Relaxed structures from a DFT study of Ag on Co's site at the prismatic ⟨a⟩ edge dislocation in Co (P63/mmc)

They can include metastable forms and reference structures, such as a clean host or a free molecule. Learned potentials proposed many of the starting structures, and made any amorphous part.

The defect in the dipole's cell (AgCo647, net moment 1071.3 μB), relaxed in RPBE with the first 414 atoms held:
648
Lattice="34.2018 0 0 1.196 26.1624 0 0 0 8.156" pbc="T T T"
Co 23.13 1.136 0.001
Co 25.724 1.114 0.001
Co 20.522 1.218 0.001
Co 28.325 1.156 0.001
Co 30.947 1.248 0.001
Co 17.907 1.325 0.001
Co 15.282 1.448 0.001
Co 33.582 1.363 0.001
Co 2.027 1.491 0.001
Co 4.681 1.609 0.001
Co 12.645 1.569 0.001
Co 7.336 1.68 0.001
Co 10.004 1.654 0.001
Co 21.863 3.33 0.001
Co 24.433 3.286 0.001
Co 27.003 3.29 0.001
Co 29.584 3.343 0.001
Co 19.279 3.416 0.001
Co 32.184 3.433 0.001
Co 0.604 3.548 0.001
Co 16.681 3.523 0.001
Co 14.055 3.643 0.001
Co 3.256 3.677 0.001
Co 5.948 3.788 0.001
Co 8.689 3.794 0.001
Co 11.393 3.764 0.001
Co 20.625 5.539 0.001
Co 23.17 5.476 0.001
Co 25.712 5.454 0
Co 28.258 5.478 0
Co 30.814 5.542 0
Co 18.069 5.632 0.001
Co 33.387 5.639 0
Co 15.489 5.74 0.001
Co 1.791 5.756 0
Co 4.462 5.893 0
Co 12.86 5.859 0.001
Co 7.307 5.96 0.001
Co 10.089 5.976 0.001
Co 16.964 7.889 0.001
Co 34.456 7.896 0.001
Co 14.511 8.026 0.001
Co 2.693 8.055 0.001
Co 12.108 8.194 0.001
Co 5.075 8.252 0.001
Co 7.418 8.374 0.002
Co 9.756 8.363 0.001
Co 1.332 10.203 0.001
Co 15.864 10.191 0.001
Co 13.442 10.341 0.001
Co 3.75 10.373 0.001
Co 6.172 10.517 0.001
Co 11.025 10.488 0.001
Co 8.597 10.565 0.001
Co 2.466 12.515 0.001
Co 14.72 12.501 0.001
Co 4.905 12.645 0.001
Co 12.286 12.629 0.001
Co 7.365 12.718 0.001
Co 9.833 12.71 0.001
Co 3.648 14.791 0.001
Co 13.531 14.785 0.001
Co 6.114 14.875 0.001
Co 8.594 14.902 0.001
Co 11.071 14.87 0.001
Co 2.369 16.935 0.001
Co 14.794 16.94 0.001
Co 4.845 17.024 0.001
Co 12.322 17.026 0.001
Co 7.337 17.072 0.001
Co 9.833 17.072 0.001
Co 1.031 19.062 0.001
Co 16.109 19.079 0.001
Co 3.535 19.158 0.001
Co 6.054 19.223 0.001
Co 8.577 19.248 0.001
Co 11.097 19.229 0.001
Co 13.61 19.169 0.001
Co 2.163 21.256 0.001
Co 4.732 21.344 0.001
Co 14.95 21.284 0.001
Co 7.291 21.399 0.001
Co 9.845 21.406 0.001
Co 12.396 21.365 0.001
Co 18.925 23.246 0.001
Co 32.335 23.191 0.001
Co 34.966 23.315 0.001
Co 3.377 23.429 0.001
Co 16.319 23.366 0.001
Co 5.975 23.517 0.001
Co 11.141 23.542 0.001
Co 13.726 23.47 0.001
Co 8.561 23.56 0.001
Co 30.901 25.236 0.001
Co 20.338 25.301 0.001
Co 17.711 25.425 0.001
Co 33.546 25.354 0.001
Co 1.986 25.481 0.001
Co 15.089 25.548 0.001
Co 4.62 25.599 0.001
Co 12.473 25.646 0.001
Co 7.243 25.683 0.001
Co 9.857 25.705 0.001
Co 21.805 0.52 2.04
Co 24.421 0.459 2.04
Co 27.035 0.479 2.04
Co 19.189 0.621 2.04
Co 29.657 0.562 2.04
Co 16.566 0.744 2.04
Co 32.291 0.679 2.04
Co 0.731 0.806 2.04
Co 3.376 0.924 2.04
Co 13.939 0.867 2.04
Co 6.025 1.021 2.04
Co 8.662 1.047 2.04
Co 11.309 0.97 2.04
Co 23.138 2.623 2.04
Co 25.718 2.604 2.04
Co 28.304 2.644 2.04
Co 20.552 2.698 2.04
Co 30.901 2.732 2.04
Co 17.96 2.802 2.04
Co 33.513 2.845 2.04
Co 15.352 2.922 2.04
Co 1.942 2.969 2.04
Co 12.724 3.042 2.04
Co 4.597 3.087 2.04
Co 10.064 3.137 2.04
Co 7.308 3.195 2.04
Co 21.884 4.802 2.04
Co 24.435 4.759 2.039
Co 26.988 4.764 2.04
Co 29.547 4.817 2.04
Co 19.329 4.884 2.04
Co 32.116 4.905 2.04
Co 0.498 5.011 2.04
Co 16.766 4.986 2.04
Co 3.113 5.12 2.04
Co 14.178 5.092 2.04
Co 5.794 5.2 2.04
Co 8.76 5.176 2.04
Co 11.54 5.184 2.04
Co 18.172 7.089 2.04
Co 33.251 7.098 2.04
Co 1.523 7.213 2.04
Co 15.695 7.195 2.04
Co 3.937 7.349 2.04
Co 13.263 7.314 2.04
Co 10.896 7.438 2.04
Co 6.281 7.463 2.041
Co 8.582 7.479 2.041
Co 17.037 9.339 2.04
Co 34.367 9.346 2.04
Co 2.593 9.495 2.04
Co 14.605 9.47 2.04
Co 12.192 9.616 2.04
Co 5.001 9.655 2.04
Co 9.791 9.741 2.04
Co 7.399 9.761 2.041
Co 1.31 11.644 2.04
Co 15.879 11.634 2.04
Co 3.734 11.798 2.04
Co 13.454 11.774 2.04
Co 6.161 11.919 2.04
Co 11.028 11.897 2.04
Co 8.596 11.958 2.04
Co 14.705 13.942 2.04
Co 2.472 13.952 2.04
Co 4.911 14.076 2.04
Co 7.362 14.142 2.04
Co 9.819 14.136 2.04
Co 12.267 14.062 2.04
Co 3.635 16.233 2.04
Co 13.528 16.227 2.04
Co 6.105 16.314 2.04
Co 8.584 16.34 2.04
Co 11.061 16.309 2.04
Co 2.308 18.386 2.04
Co 14.834 18.39 2.04
Co 4.811 18.475 2.04
Co 7.321 18.523 2.04
Co 9.83 18.522 2.04
Co 12.336 18.475 2.04
Co 16.21 20.536 2.04
Co 35.093 20.521 2.04
Co 3.465 20.619 2.04
Co 13.654 20.628 2.04
Co 6.022 20.685 2.04
Co 8.568 20.71 2.04
Co 11.11 20.689 2.04
Co 17.597 22.646 2.04
Co 33.674 22.612 2.04
Co 2.094 22.727 2.04
Co 4.695 22.818 2.04
Co 12.416 22.836 2.04
Co 14.999 22.752 2.04
Co 7.276 22.873 2.04
Co 9.846 22.879 2.04
Co 18.995 24.721 2.04
Co 32.25 24.669 2.04
Co 16.37 24.843 2.04
Co 34.897 24.797 2.04
Co 3.33 24.912 2.04
Co 5.953 25.005 2.04
Co 8.555 25.049 2.04
Co 11.148 25.03 2.04
Co 13.756 24.95 2.04
Co 23.13 1.136 4.079
Co 25.724 1.114 4.079
Co 20.522 1.218 4.079
Co 28.325 1.156 4.079
Co 30.947 1.248 4.079
Co 17.907 1.325 4.079
Co 15.282 1.448 4.079
Co 33.582 1.363 4.079
Co 2.027 1.491 4.079
Co 4.681 1.609 4.079
Co 12.645 1.569 4.079
Co 7.336 1.68 4.079
Co 10.004 1.654 4.079
Co 21.863 3.33 4.079
Co 24.433 3.286 4.079
Co 27.003 3.29 4.079
Co 29.584 3.343 4.079
Co 19.279 3.416 4.079
Co 32.184 3.433 4.079
Co 0.604 3.548 4.078
Co 16.681 3.523 4.079
Co 14.055 3.643 4.079
Co 3.256 3.677 4.079
Co 5.948 3.788 4.079
Co 8.689 3.794 4.079
Co 11.393 3.764 4.079
Co 20.625 5.539 4.079
Co 23.17 5.476 4.079
Co 25.712 5.454 4.078
Co 28.258 5.478 4.078
Co 30.814 5.542 4.078
Co 18.069 5.632 4.079
Co 33.387 5.639 4.078
Co 15.489 5.74 4.079
Co 1.791 5.756 4.078
Co 4.462 5.893 4.078
Co 12.86 5.859 4.079
Co 7.307 5.96 4.079
Co 10.089 5.976 4.079
Co 16.964 7.889 4.079
Co 34.456 7.897 4.079
Co 14.511 8.026 4.079
Co 2.693 8.055 4.079
Co 12.108 8.194 4.079
Co 5.075 8.252 4.079
Co 7.418 8.374 4.08
Co 9.756 8.363 4.079
Co 1.332 10.203 4.079
Co 15.864 10.191 4.079
Co 13.442 10.341 4.079
Co 3.75 10.373 4.079
Co 6.172 10.517 4.079
Co 11.025 10.488 4.079
Co 8.597 10.565 4.079
Co 2.466 12.515 4.079
Co 14.72 12.501 4.079
Co 4.905 12.645 4.079
Co 12.286 12.629 4.079
Co 7.365 12.718 4.079
Co 9.833 12.71 4.079
Co 3.648 14.791 4.079
Co 13.531 14.785 4.079
Co 6.114 14.875 4.079
Co 8.594 14.902 4.079
Co 11.071 14.87 4.079
Co 2.369 16.935 4.079
Co 14.794 16.94 4.079
Co 4.845 17.024 4.079
Co 12.322 17.026 4.079
Co 7.337 17.072 4.079
Co 9.833 17.072 4.079
Co 1.031 19.062 4.079
Co 16.109 19.079 4.079
Co 3.535 19.158 4.079
Co 6.054 19.223 4.079
Co 8.577 19.248 4.079
Co 11.097 19.229 4.079
Co 13.61 19.169 4.079
Co 2.163 21.256 4.079
Co 4.732 21.344 4.079
Co 14.95 21.284 4.079
Co 7.291 21.399 4.079
Co 9.845 21.406 4.079
Co 12.396 21.365 4.079
Co 18.925 23.246 4.079
Co 32.335 23.191 4.079
Co 34.966 23.315 4.079
Co 3.377 23.429 4.079
Co 16.319 23.366 4.079
Co 5.975 23.517 4.079
Co 11.141 23.542 4.079
Co 13.726 23.47 4.079
Co 8.561 23.56 4.079
Co 30.901 25.236 4.079
Co 20.338 25.301 4.079
Co 17.711 25.425 4.079
Co 33.546 25.354 4.079
Co 1.986 25.481 4.079
Co 15.089 25.548 4.079
Co 4.62 25.599 4.079
Co 12.473 25.646 4.079
Co 7.243 25.683 4.079
Co 9.857 25.705 4.079
Co 21.805 0.52 6.118
Co 24.421 0.459 6.118
Co 27.035 0.479 6.118
Co 19.189 0.621 6.118
Co 29.657 0.562 6.118
Co 16.566 0.744 6.118
Co 32.291 0.679 6.118
Co 0.731 0.806 6.118
Co 3.376 0.924 6.118
Co 13.939 0.867 6.118
Co 6.025 1.021 6.118
Co 8.662 1.047 6.118
Co 11.309 0.97 6.118
Co 23.138 2.623 6.118
Co 25.718 2.604 6.118
Co 28.304 2.644 6.118
Co 20.552 2.698 6.118
Co 30.901 2.732 6.118
Co 17.96 2.802 6.118
Co 33.513 2.845 6.118
Co 15.352 2.922 6.118
Co 1.942 2.969 6.118
Co 12.724 3.042 6.118
Co 4.597 3.087 6.118
Co 10.064 3.137 6.118
Co 7.308 3.195 6.118
Co 21.884 4.802 6.118
Co 24.435 4.759 6.117
Co 26.988 4.764 6.118
Co 29.547 4.817 6.118
Co 19.329 4.884 6.118
Co 32.116 4.905 6.118
Co 0.498 5.011 6.118
Co 16.766 4.986 6.118
Co 3.113 5.12 6.118
Co 14.178 5.092 6.118
Co 5.794 5.2 6.118
Co 8.76 5.176 6.118
Co 11.54 5.184 6.118
Co 18.172 7.089 6.118
Co 33.251 7.098 6.118
Co 1.523 7.213 6.118
Co 15.695 7.195 6.118
Co 3.937 7.349 6.118
Co 13.263 7.314 6.118
Co 10.896 7.438 6.118
Co 6.281 7.463 6.119
Co 8.582 7.479 6.119
Co 17.037 9.339 6.118
Co 34.367 9.346 6.118
Co 2.593 9.495 6.118
Co 14.605 9.47 6.118
Co 12.192 9.616 6.118
Co 5.001 9.655 6.118
Co 9.791 9.741 6.118
Co 7.399 9.761 6.119
Co 1.31 11.644 6.118
Co 15.879 11.634 6.118
Co 3.734 11.798 6.118
Co 13.454 11.774 6.118
Co 6.161 11.919 6.118
Co 11.028 11.897 6.118
Co 8.596 11.958 6.118
Co 14.705 13.942 6.118
Co 2.472 13.952 6.118
Co 4.911 14.076 6.118
Co 7.362 14.142 6.118
Co 9.819 14.136 6.118
Co 12.267 14.062 6.118
Co 3.635 16.233 6.118
Co 13.528 16.227 6.118
Co 6.105 16.314 6.118
Co 8.584 16.34 6.118
Co 11.061 16.309 6.118
Co 2.308 18.386 6.118
Co 14.834 18.39 6.118
Co 4.811 18.475 6.118
Co 7.321 18.523 6.118
Co 9.83 18.522 6.118
Co 12.336 18.475 6.118
Co 16.21 20.536 6.118
Co 35.093 20.521 6.118
Co 3.465 20.619 6.118
Co 13.654 20.628 6.118
Co 6.022 20.685 6.118
Co 8.568 20.71 6.118
Co 11.11 20.689 6.118
Co 17.597 22.646 6.118
Co 33.674 22.612 6.118
Co 2.094 22.727 6.118
Co 4.695 22.818 6.118
Co 12.416 22.836 6.118
Co 14.999 22.752 6.118
Co 7.276 22.873 6.118
Co 9.846 22.879 6.118
Co 18.995 24.721 6.118
Co 32.25 24.669 6.118
Co 16.37 24.843 6.118
Co 34.897 24.797 6.118
Co 3.33 24.912 6.118
Co 5.953 25.005 6.118
Co 8.555 25.049 6.118
Co 11.148 25.03 6.118
Co 13.756 24.95 6.118
Co 24.449 7.634 0
Co 26.961 7.632 0
Co 21.943 7.686 0
Co 29.473 7.68 0
Co 19.447 7.778 0.001
Co 31.974 7.773 0
Co 23.218 9.845 0.001
Co 28.181 9.835 0.001
Co 20.754 9.94 0.001
Co 30.648 9.924 0.001
Co 33.101 10.049 0
Co 18.301 10.057 0.001
Co 22.018 12.107 -0.001
Co 29.372 12.082 -0.001
Co 19.579 12.227 0.001
Co 31.812 12.204 0.001
Co 17.148 12.363 0.001
Co 34.24 12.357 0.001
Co 28.12 14.243 0.016
Co 23.261 14.276 0.018
Co 20.832 14.398 0
Co 30.551 14.358 0
Co 18.404 14.535 0.001
Co 32.976 14.513 0.001
Co 1.203 14.665 0
Co 15.973 14.667 0
Co 19.67 16.702 0.001
Co 31.703 16.663 0
Co 17.242 16.83 0
Co 34.124 16.813 0
Co 30.365 18.811 -0.001
Co 21.015 18.86 0
Co 32.769 18.948 0
Co 18.583 18.975 0.001
Co 22.721 20.997 0.001
Co 25.475 20.997 0.002
Co 28.485 20.979 0.002
Co 31.166 21.043 0.001
Co 20.092 21.079 0
Co 17.51 21.184 0.001
Co 33.782 21.151 0.001
Co 24.199 23.042 0.001
Co 26.959 22.963 0.001
Co 21.544 23.134 0
Co 29.683 23.079 0.001
Co 25.615 25.119 0.001
Co 28.25 25.14 0.001
Co 22.963 25.202 0.001
Co 23.18 6.931 2.04
Co 25.703 6.91 2.039
Co 28.229 6.934 2.039
Co 20.668 6.995 2.04
Co 30.748 7 2.039
Co 21.952 9.129 2.04
Co 24.444 9.08 2.04
Co 26.948 9.078 2.04
Co 29.445 9.125 2.04
Co 19.485 9.226 2.04
Co 31.917 9.222 2.04
Co 25.689 11.23 2.04
Co 23.2 11.273 2.04
Co 28.181 11.264 2.04
Co 20.748 11.379 2.04
Co 30.641 11.362 2.04
Co 18.308 11.5 2.04
Co 33.084 11.49 2.04
Co 24.426 13.372 2.04
Co 26.944 13.364 2.04
Co 21.986 13.534 2.04
Co 29.393 13.505 2.04
Co 31.827 13.639 2.04
Co 19.558 13.667 2.04
Co 17.133 13.805 2.04
Co 34.25 13.797 2.04
Ag 25.685 15.593 2.041
Co 23.179 15.713 2.04
Co 28.193 15.665 2.04
Co 20.814 15.833 2.04
Co 30.565 15.781 2.04
Co 18.404 15.979 2.04
Co 32.97 15.953 2.04
Co 1.189 16.108 2.04
Co 15.977 16.113 2.04
Co 24.51 17.881 2.04
Co 26.911 17.858 2.04
Co 29.241 17.911 2.04
Co 22.164 17.994 2.04
Co 19.763 18.147 2.04
Co 31.61 18.101 2.04
Co 17.314 18.28 2.04
Co 34.037 18.262 2.04
Co 24.156 20.231 2.04
Co 26.958 20.248 2.039
Co 21.404 20.321 2.04
Co 29.809 20.272 2.04
Co 18.784 20.43 2.04
Co 32.487 20.405 2.04
Co 22.868 22.421 2.04
Co 25.574 22.391 2.04
Co 28.331 22.388 2.04
Co 20.216 22.53 2.04
Co 31.021 22.485 2.04
Co 24.267 24.522 2.04
Co 26.94 24.488 2.04
Co 21.626 24.606 2.04
Co 29.599 24.557 2.04
Co 24.449 7.634 4.079
Co 26.961 7.632 4.079
Co 21.943 7.686 4.08
Co 29.473 7.68 4.079
Co 19.447 7.778 4.079
Co 31.974 7.773 4.079
Co 23.218 9.845 4.079
Co 25.698 9.807 4.081
Co 28.181 9.835 4.079
Co 20.754 9.94 4.079
Co 30.648 9.924 4.079
Co 33.101 10.049 4.079
Co 18.301 10.057 4.079
Co 24.461 12.001 4.083
Co 26.925 11.992 4.083
Co 22.018 12.107 4.08
Co 29.372 12.082 4.08
Co 19.579 12.227 4.079
Co 31.812 12.204 4.079
Co 17.148 12.363 4.079
Co 34.24 12.357 4.079
Co 25.69 14.149 4.146
Co 28.12 14.243 4.064
Co 23.261 14.276 4.062
Co 20.832 14.398 4.08
Co 30.551 14.358 4.08
Co 18.404 14.535 4.079
Co 32.976 14.513 4.079
Co 1.203 14.665 4.079
Co 15.973 14.667 4.079
Co 26.912 16.435 4.139
Co 24.472 16.465 4.137
Co 29.301 16.507 4.085
Co 22.078 16.566 4.085
Co 19.67 16.702 4.079
Co 31.703 16.663 4.079
Co 17.242 16.83 4.08
Co 34.124 16.813 4.08
Co 25.717 18.705 4.082
Co 28.027 18.718 4.087
Co 23.388 18.753 4.086
Co 30.365 18.811 4.08
Co 21.015 18.86 4.081
Co 32.769 18.948 4.08
Co 18.583 18.975 4.08
Co 22.721 20.997 4.079
Co 25.476 20.997 4.078
Co 28.484 20.979 4.079
Co 31.166 21.043 4.079
Co 20.092 21.079 4.08
Co 17.51 21.184 4.079
Co 33.782 21.151 4.079
Co 24.199 23.042 4.08
Co 26.959 22.964 4.079
Co 21.544 23.134 4.08
Co 29.683 23.079 4.079
Co 25.615 25.119 4.079
Co 28.25 25.14 4.079
Co 22.963 25.202 4.079
Co 23.181 6.934 6.118
Co 25.703 6.913 6.117
Co 28.228 6.937 6.117
Co 20.668 6.996 6.118
Co 30.748 7.001 6.117
Co 21.956 9.136 6.118
Co 24.445 9.085 6.118
Co 26.946 9.084 6.118
Co 29.441 9.131 6.118
Co 19.487 9.227 6.118
Co 31.915 9.223 6.118
Co 23.206 11.286 6.118
Co 25.688 11.25 6.118
Co 28.174 11.275 6.118
Co 20.751 11.383 6.118
Co 30.637 11.366 6.118
Co 18.31 11.501 6.118
Co 33.083 11.492 6.118
Co 24.438 13.44 6.118
Co 26.931 13.427 6.118
Co 21.998 13.541 6.118
Co 29.379 13.513 6.118
Co 31.821 13.64 6.118
Co 19.563 13.668 6.118
Co 17.135 13.806 6.118
Co 34.247 13.798 6.118
Co 25.688 15.596 6.118
Co 28.124 15.638 6.118
Co 23.251 15.679 6.118
Co 20.835 15.831 6.118
Co 30.546 15.78 6.118
Co 18.415 15.978 6.118
Co 32.959 15.952 6.118
Co 1.186 16.107 6.118
Co 15.98 16.112 6.118
Co 24.535 17.827 6.118
Co 26.879 17.811 6.118
Co 29.227 17.9 6.118
Co 22.176 17.982 6.118
Co 19.77 18.145 6.118
Co 31.602 18.1 6.118
Co 17.316 18.279 6.118
Co 34.034 18.261 6.118
Co 24.167 20.204 6.118
Co 26.955 20.226 6.118
Co 21.411 20.313 6.118
Co 29.804 20.263 6.118
Co 18.786 20.429 6.118
Co 32.485 20.404 6.118
Co 22.873 22.413 6.118
Co 25.576 22.379 6.118
Co 28.328 22.382 6.118
Co 20.218 22.527 6.118
Co 31.02 22.482 6.118
Co 24.268 24.519 6.118
Co 26.939 24.485 6.118
Co 21.628 24.603 6.118
Co 29.597 24.555 6.118
Co 25.69 14.149 8.09
Co 26.912 16.434 8.098
Co 24.472 16.464 8.1
Co 28.026 18.718 8.149
Co 25.698 9.807 8.154
Co 24.461 12.001 8.152
Co 26.925 11.992 8.153
Co 29.301 16.507 8.151
Co 22.078 16.566 8.151
Co 25.717 18.705 8.154
Co 23.388 18.753 8.151
